Relaxed structures from a DFT study of the Σ51 (772)[1-10] symmetric tilt grain boundary in bcc Ta

They can include metastable forms and reference structures, such as a clean host or a free molecule. Learned potentials proposed many of the starting structures, and made any amorphous part.

One form of the boundary (Ta156), relaxed in r2SCAN:
156
Lattice="9.3474 0 0 4.6737 11.8006 0 0 0 25.8393" pbc="T T T"
Ta 7.022 6.553 0.084
Ta 11.673 6.553 0.084
Ta 4.674 4.928 0.374
Ta 9.347 4.905 0.375
Ta 2.356 3.299 0.72
Ta 6.991 3.299 0.72
Ta 9.347 1.681 0.963
Ta 4.674 1.666 1.071
Ta 2.333 0.034 1.338
Ta 7.015 0.034 1.338
Ta 4.674 10.242 1.597
Ta 9.347 10.231 1.706
Ta 6.968 8.625 2.004
Ta 11.727 8.625 2.004
Ta 4.674 6.93 2.326
Ta 9.347 7.001 2.385
Ta 2.318 5.386 2.681
Ta 7.029 5.386 2.681
Ta 9.347 3.805 2.98
Ta 4.674 3.86 3.051
Ta 2.346 2.212 3.239
Ta 7.002 2.212 3.239
Ta 9.347 0.519 3.511
Ta 4.674 0.514 3.631
Ta 7.021 10.604 4.072
Ta 11.673 10.604 4.072
Ta 4.674 8.955 4.204
Ta 9.347 8.923 4.308
Ta 7.095 7.309 4.611
Ta 11.6 7.309 4.611
Ta 9.347 5.814 5.15
Ta 2.38 4.357 5.386
Ta 6.967 4.357 5.386
Ta 9.347 2.716 5.488
Ta 4.674 2.764 5.545
Ta 2.342 1.154 5.641
Ta 7.006 1.154 5.641
Ta 4.674 6.303 5.735
Ta 4.674 11.178 5.987
Ta 9.347 10.904 6.078
Ta 6.214 8.818 6.642
Ta 12.481 8.818 6.642
Ta 9.347 7.982 7.175
Ta 9.347 4.516 7.714
Ta 7.098 6.209 7.73
Ta 11.597 6.209 7.73
Ta 7.075 11.258 7.68
Ta 11.62 11.258 7.68
Ta 4.674 1.326 7.775
Ta 2.321 2.911 7.828
Ta 7.026 2.911 7.828
Ta 9.347 1.271 7.947
Ta 4.674 4.524 7.916
Ta 4.674 7.479 8.645
Ta 4.674 10.336 8.952
Ta 7.366 8.897 9.175
Ta 11.329 8.897 9.175
Ta 9.347 11.011 9.514
Ta 2.304 0.958 9.918
Ta 7.043 0.958 9.918
Ta 9.347 6.204 9.963
Ta 9.347 2.768 10.096
Ta 4.674 2.628 10.151
Ta 2.29 4.295 10.233
Ta 7.058 4.295 10.233
Ta 4.674 5.624 10.683
Ta 6.952 7.174 11.1
Ta 11.743 7.174 11.1
Ta 4.674 8.866 11.324
Ta 9.347 8.882 11.378
Ta 7.009 10.513 11.627
Ta 11.685 10.513 11.627
Ta 9.347 0.334 11.817
Ta 4.674 0.417 12.058
Ta 2.303 2.084 12.332
Ta 7.044 2.084 12.332
Ta 9.347 3.74 12.61
Ta 4.674 3.661 12.688
Ta 2.348 5.247 13.004
Ta 6.999 5.247 13.004
Ta 4.674 6.895 13.295
Ta 9.347 6.872 13.294
Ta 7.03 8.501 13.64
Ta 11.665 8.501 13.64
Ta 4.674 10.119 13.882
Ta 9.347 10.135 13.991
Ta 7.006 11.767 14.258
Ta 11.689 11.767 14.258
Ta 9.347 1.559 14.517
Ta 4.674 1.57 14.626
Ta 2.294 3.175 14.923
Ta 7.054 3.175 14.923
Ta 9.347 4.87 15.246
Ta 4.674 4.799 15.305
Ta 6.992 6.415 15.6
Ta 11.703 6.415 15.6
Ta 4.674 7.996 15.9
Ta 9.347 7.941 15.97
Ta 7.02 9.588 16.159
Ta 11.675 9.588 16.159
Ta 4.674 11.282 16.43
Ta 9.347 11.286 16.551
Ta 2.348 1.196 16.991
Ta 7 1.196 16.991
Ta 9.347 2.845 17.124
Ta 4.674 2.877 17.228
Ta 2.421 4.492 17.53
Ta 6.926 4.492 17.53
Ta 4.674 5.987 18.07
Ta 7.054 7.443 18.306
Ta 11.641 7.443 18.306
Ta 4.674 9.084 18.408
Ta 9.347 9.036 18.465
Ta 7.016 10.646 18.561
Ta 11.679 10.646 18.561
Ta 9.347 5.498 18.655
Ta 9.347 0.623 18.906
Ta 4.674 0.896 18.997
Ta 1.541 2.983 19.561
Ta 7.807 2.983 19.561
Ta 4.674 3.819 20.095
Ta 2.401 0.542 20.6
Ta 6.946 0.542 20.6
Ta 2.424 5.592 20.65
Ta 6.924 5.592 20.65
Ta 4.674 7.285 20.633
Ta 6.995 8.89 20.747
Ta 11.7 8.89 20.747
Ta 9.347 10.474 20.694
Ta 9.347 7.277 20.836
Ta 4.674 10.53 20.866
Ta 9.347 4.322 21.565
Ta 9.347 1.465 21.872
Ta 2.692 2.903 22.094
Ta 6.656 2.903 22.094
Ta 4.674 0.79 22.434
Ta 6.978 10.843 22.837
Ta 11.717 10.843 22.837
Ta 4.674 5.597 22.883
Ta 4.674 9.033 23.015
Ta 9.347 9.173 23.071
Ta 6.964 7.506 23.153
Ta 11.731 7.506 23.153
Ta 9.347 6.177 23.602
Ta 2.278 4.626 24.019
Ta 7.069 4.626 24.019
Ta 9.347 2.934 24.244
Ta 4.674 2.919 24.297
Ta 2.336 1.288 24.547
Ta 7.012 1.288 24.547
Ta 4.674 11.467 24.736
Ta 9.347 11.384 24.978
Ta 6.977 9.717 25.252
Ta 11.718 9.717 25.252
Ta 4.674 8.06 25.53
Ta 9.347 8.139 25.607

The cleaved cell (Ta154, net moment 0.9 μB), relaxed in r2SCAN:
154
Lattice="9.3474 0 0 0 11.8006 0 0 0 38.42" pbc="T T F"
Ta 1.195 6.349 6.935
Ta 5.858 6.347 6.939
Ta 3.525 7.969 7.096
Ta 8.202 7.95 7.106
Ta 1.183 9.449 7.399
Ta 5.872 9.453 7.403
Ta 3.521 11.118 7.771
Ta 8.2 11.125 7.767
Ta 1.185 0.915 8.046
Ta 5.864 0.909 8.052
Ta 3.527 2.521 8.324
Ta 8.196 2.522 8.327
Ta 1.185 4.095 8.633
Ta 5.863 4.097 8.634
Ta 3.525 5.745 8.779
Ta 8.2 5.74 8.792
Ta 1.188 7.409 9.322
Ta 5.864 7.411 9.321
Ta 3.526 9.024 9.612
Ta 8.2 9.021 9.622
Ta 1.187 10.649 9.914
Ta 5.865 10.65 9.92
Ta 3.524 0.487 10.256
Ta 8.199 0.487 10.264
Ta 1.184 2.092 10.572
Ta 5.865 2.092 10.576
Ta 3.527 3.727 10.873
Ta 8.195 3.727 10.893
Ta 1.181 5.318 11.201
Ta 5.868 5.319 11.204
Ta 3.528 6.908 11.504
Ta 8.198 6.907 11.549
Ta 1.184 8.559 11.868
Ta 5.867 8.559 11.874
Ta 3.525 10.189 12.184
Ta 8.201 10.182 12.21
Ta 1.183 0.008 12.516
Ta 5.866 0.001 12.53
Ta 3.531 1.612 12.845
Ta 8.192 1.603 12.847
Ta 1.183 3.242 13.149
Ta 5.868 3.243 13.163
Ta 3.529 4.884 13.508
Ta 8.195 4.91 13.564
Ta 1.19 6.506 13.794
Ta 5.857 6.509 13.798
Ta 3.537 8.12 14.104
Ta 8.182 8.131 14.172
Ta 1.175 9.78 14.508
Ta 5.869 9.807 14.518
Ta 3.505 11.383 14.823
Ta 8.218 11.32 14.863
Ta 5.867 1.04 15.202
Ta 1.176 1.078 15.18
Ta 8.178 2.628 15.396
Ta 3.533 2.658 15.391
Ta 1.173 4.343 15.638
Ta 5.862 4.382 15.671
Ta 3.535 6.091 16.138
Ta 1.281 7.801 16.32
Ta 5.802 7.847 16.375
Ta 8.211 6.321 16.459
Ta 3.472 9.495 16.668
Ta 8.273 9.376 16.842
Ta 1.182 10.824 17.533
Ta 8.181 0.598 17.607
Ta 3.527 0.59 17.66
Ta 1.187 2.213 17.677
Ta 5.841 2.186 17.712
Ta 3.549 3.75 17.765
Ta 8.163 3.774 17.754
Ta 5.837 10.587 17.89
Ta 1.249 5.561 18.006
Ta 5.793 5.642 18.085
Ta 4.026 8.089 18.812
Ta 7.026 8.049 18.876
Ta 0.691 8.091 18.95
Ta 3.431 5.562 19.743
Ta 8.242 5.639 19.673
Ta 8.202 10.587 19.853
Ta 8.191 2.187 20.032
Ta 1.142 3.742 19.987
Ta 5.865 3.774 20.006
Ta 1.159 0.589 20.096
Ta 5.855 0.594 20.143
Ta 3.501 2.209 20.077
Ta 3.505 10.815 20.209
Ta 5.768 9.373 20.908
Ta 1.211 9.504 21.094
Ta 5.82 6.326 21.281
Ta 3.398 7.794 21.435
Ta 8.236 7.84 21.383
Ta 1.151 6.07 21.627
Ta 3.517 4.331 22.113
Ta 8.172 4.365 22.077
Ta 1.162 2.646 22.367
Ta 5.85 2.607 22.361
Ta 8.169 1.022 22.525
Ta 3.512 1.06 22.576
Ta 5.815 11.314 22.893
Ta 1.189 11.382 22.945
Ta 3.516 9.778 23.259
Ta 8.166 9.797 23.258
Ta 1.158 8.114 23.647
Ta 5.848 8.126 23.576
Ta 3.499 6.499 23.95
Ta 8.177 6.511 23.935
Ta 5.838 4.899 24.203
Ta 1.161 4.87 24.259
Ta 3.507 3.208 24.615
Ta 8.166 3.213 24.553
Ta 1.157 1.593 24.919
Ta 5.845 1.579 24.911
Ta 8.172 11.79 25.228
Ta 3.505 0.008 25.27
Ta 5.834 10.17 25.548
Ta 1.167 10.179 25.576
Ta 3.505 8.56 25.894
Ta 8.169 8.565 25.881
Ta 1.165 6.932 26.244
Ta 5.834 6.928 26.198
Ta 3.51 5.295 26.541
Ta 8.167 5.295 26.503
Ta 5.819 3.686 26.838
Ta 1.184 3.687 26.865
Ta 8.173 2.08 27.15
Ta 3.504 2.08 27.27
Ta 1.184 0.455 27.521
Ta 5.82 0.455 27.511
Ta 8.173 10.647 27.836
Ta 3.503 10.658 27.867
Ta 1.163 9.039 28.173
Ta 5.838 9.034 28.156
Ta 3.501 7.397 28.454
Ta 8.173 7.393 28.495
Ta 1.169 5.769 28.779
Ta 5.832 5.767 28.772
Ta 8.173 4.165 29.078
Ta 3.502 4.105 29.313
Ta 1.099 2.474 29.519
Ta 5.905 2.469 29.511
Ta 3.505 0.885 29.827
Ta 8.176 0.859 29.766
Ta 1.179 11.081 30.066
Ta 5.827 11.08 30.066
Ta 3.501 9.458 30.348
Ta 8.172 9.475 30.355
Ta 1.117 7.835 30.667
Ta 5.882 7.84 30.653
Ta 8.167 6.139 31.003
Ta 3.503 6.425 30.992
Ta 1.204 4.675 31.187
Ta 5.793 4.655 31.181
Ta 8.176 3.129 31.485

The cleaved cell (Ta154), relaxed in r2SCAN:
154
Lattice="9.3474 0 0 0 11.8006 0 0 0 38.42" pbc="T T F"
Ta 3.537 4.757 6.831
Ta 1.138 6.291 7.124
Ta 5.93 6.297 7.125
Ta 3.535 7.761 7.301
Ta 8.213 8.05 7.32
Ta 1.245 9.466 7.66
Ta 5.831 9.469 7.662
Ta 3.533 11.105 7.963
Ta 8.212 11.084 7.972
Ta 1.185 0.91 8.254
Ta 5.886 0.901 8.256
Ta 8.209 2.513 8.506
Ta 3.541 2.49 8.558
Ta 1.264 4.095 8.792
Ta 5.813 4.096 8.791
Ta 8.211 5.726 8.982
Ta 3.539 5.788 9.222
Ta 1.195 7.392 9.548
Ta 5.881 7.393 9.545
Ta 3.539 9.023 9.81
Ta 8.212 9.02 9.86
Ta 1.199 10.656 10.155
Ta 5.877 10.656 10.159
Ta 3.536 0.467 10.487
Ta 8.212 0.48 10.465
Ta 1.18 2.089 10.8
Ta 5.895 2.086 10.804
Ta 8.209 3.711 11.066
Ta 3.542 3.722 11.156
Ta 1.171 5.303 11.452
Ta 5.906 5.303 11.453
Ta 3.541 6.916 11.766
Ta 8.211 6.916 11.774
Ta 1.195 8.556 12.101
Ta 5.884 8.559 12.107
Ta 3.538 10.188 12.424
Ta 8.214 10.172 12.442
Ta 1.196 0.007 12.744
Ta 5.881 -0.001 12.756
Ta 3.545 1.605 13.074
Ta 8.206 1.597 13.059
Ta 1.195 3.229 13.395
Ta 5.885 3.23 13.409
Ta 3.546 4.873 13.759
Ta 8.21 4.901 13.756
Ta 1.2 6.502 14.035
Ta 5.876 6.507 14.037
Ta 3.549 8.121 14.349
Ta 8.197 8.128 14.41
Ta 1.185 9.778 14.732
Ta 5.887 9.806 14.736
Ta 3.519 11.384 15.045
Ta 8.235 11.321 15.096
Ta 5.886 1.032 15.443
Ta 1.188 1.072 15.415
Ta 3.55 2.649 15.632
Ta 8.195 2.616 15.618
Ta 1.18 4.338 15.875
Ta 5.891 4.375 15.906
Ta 3.552 6.085 16.376
Ta 1.302 7.802 16.556
Ta 5.817 7.847 16.607
Ta 8.229 6.329 16.706
Ta 3.491 9.503 16.898
Ta 8.284 9.379 17.079
Ta 8.196 0.598 17.843
Ta 1.197 10.821 17.775
Ta 3.543 0.589 17.896
Ta 1.206 2.211 17.911
Ta 5.857 2.186 17.948
Ta 3.565 3.749 18.002
Ta 8.182 3.771 17.982
Ta 5.852 10.589 18.132
Ta 1.268 5.56 18.244
Ta 5.811 5.64 18.318
Ta 4.022 8.094 19.041
Ta 7.028 8.049 19.112
Ta 0.683 8.089 19.177
Ta 8.257 5.641 19.906
Ta 3.453 5.563 19.975
Ta 8.214 10.586 20.089
Ta 1.157 3.748 20.22
Ta 5.886 3.772 20.239
Ta 1.175 0.591 20.33
Ta 3.517 2.215 20.313
Ta 8.21 2.187 20.267
Ta 5.871 0.6 20.381
Ta 3.522 10.826 20.455
Ta 5.78 9.377 21.146
Ta 1.231 9.5 21.322
Ta 5.837 6.318 21.531
Ta 8.248 7.845 21.613
Ta 3.42 7.796 21.668
Ta 1.169 6.082 21.849
Ta 3.54 4.337 22.348
Ta 8.18 4.368 22.315
Ta 1.176 2.649 22.592
Ta 5.865 2.618 22.602
Ta 8.177 1.027 22.765
Ta 3.529 1.071 22.818
Ta 5.826 11.319 23.125
Ta 1.198 11.384 23.171
Ta 3.533 9.782 23.484
Ta 8.174 9.799 23.484
Ta 5.866 8.126 23.819
Ta 1.174 8.121 23.877
Ta 3.523 6.503 24.179
Ta 8.192 6.515 24.17
Ta 1.179 4.876 24.463
Ta 5.859 4.902 24.454
Ta 8.185 3.222 24.798
Ta 3.522 3.224 24.857
Ta 1.171 1.596 25.14
Ta 5.856 1.591 25.152
Ta 3.518 0.011 25.499
Ta 8.18 11.788 25.455
Ta 1.178 10.185 25.804
Ta 5.841 10.173 25.791
Ta 3.519 8.56 26.123
Ta 8.183 8.562 26.111
Ta 1.185 6.923 26.462
Ta 5.854 6.919 26.46
Ta 8.169 5.313 26.737
Ta 3.547 5.317 26.774
Ta 1.2 3.714 27.056
Ta 5.831 3.702 27.135
Ta 8.177 2.071 27.359
Ta 3.526 2.084 27.499
Ta 1.194 0.454 27.736
Ta 5.831 0.484 27.764
Ta 8.189 10.641 28.06
Ta 3.515 10.65 28.096
Ta 1.173 9.028 28.411
Ta 5.846 9.029 28.369
Ta 3.509 7.406 28.668
Ta 8.175 7.394 28.714
Ta 1.182 5.784 29.019
Ta 5.798 5.749 29.222
Ta 8.222 4.157 29.265
Ta 3.461 4.111 29.462
Ta 1.154 2.477 29.74
Ta 5.898 2.536 29.744
Ta 8.188 0.871 29.948
Ta 3.542 0.891 30.042
Ta 1.207 11.096 30.288
Ta 5.821 11.085 30.28
Ta 3.478 9.445 30.597
Ta 8.231 9.476 30.589
Ta 1.127 7.774 30.917
Ta 5.875 8.041 30.895
Ta 8.12 6.153 31.12
Ta 3.579 6.355 31.116
Ta 1.175 4.744 31.473
Ta 8.405 3.026 31.59
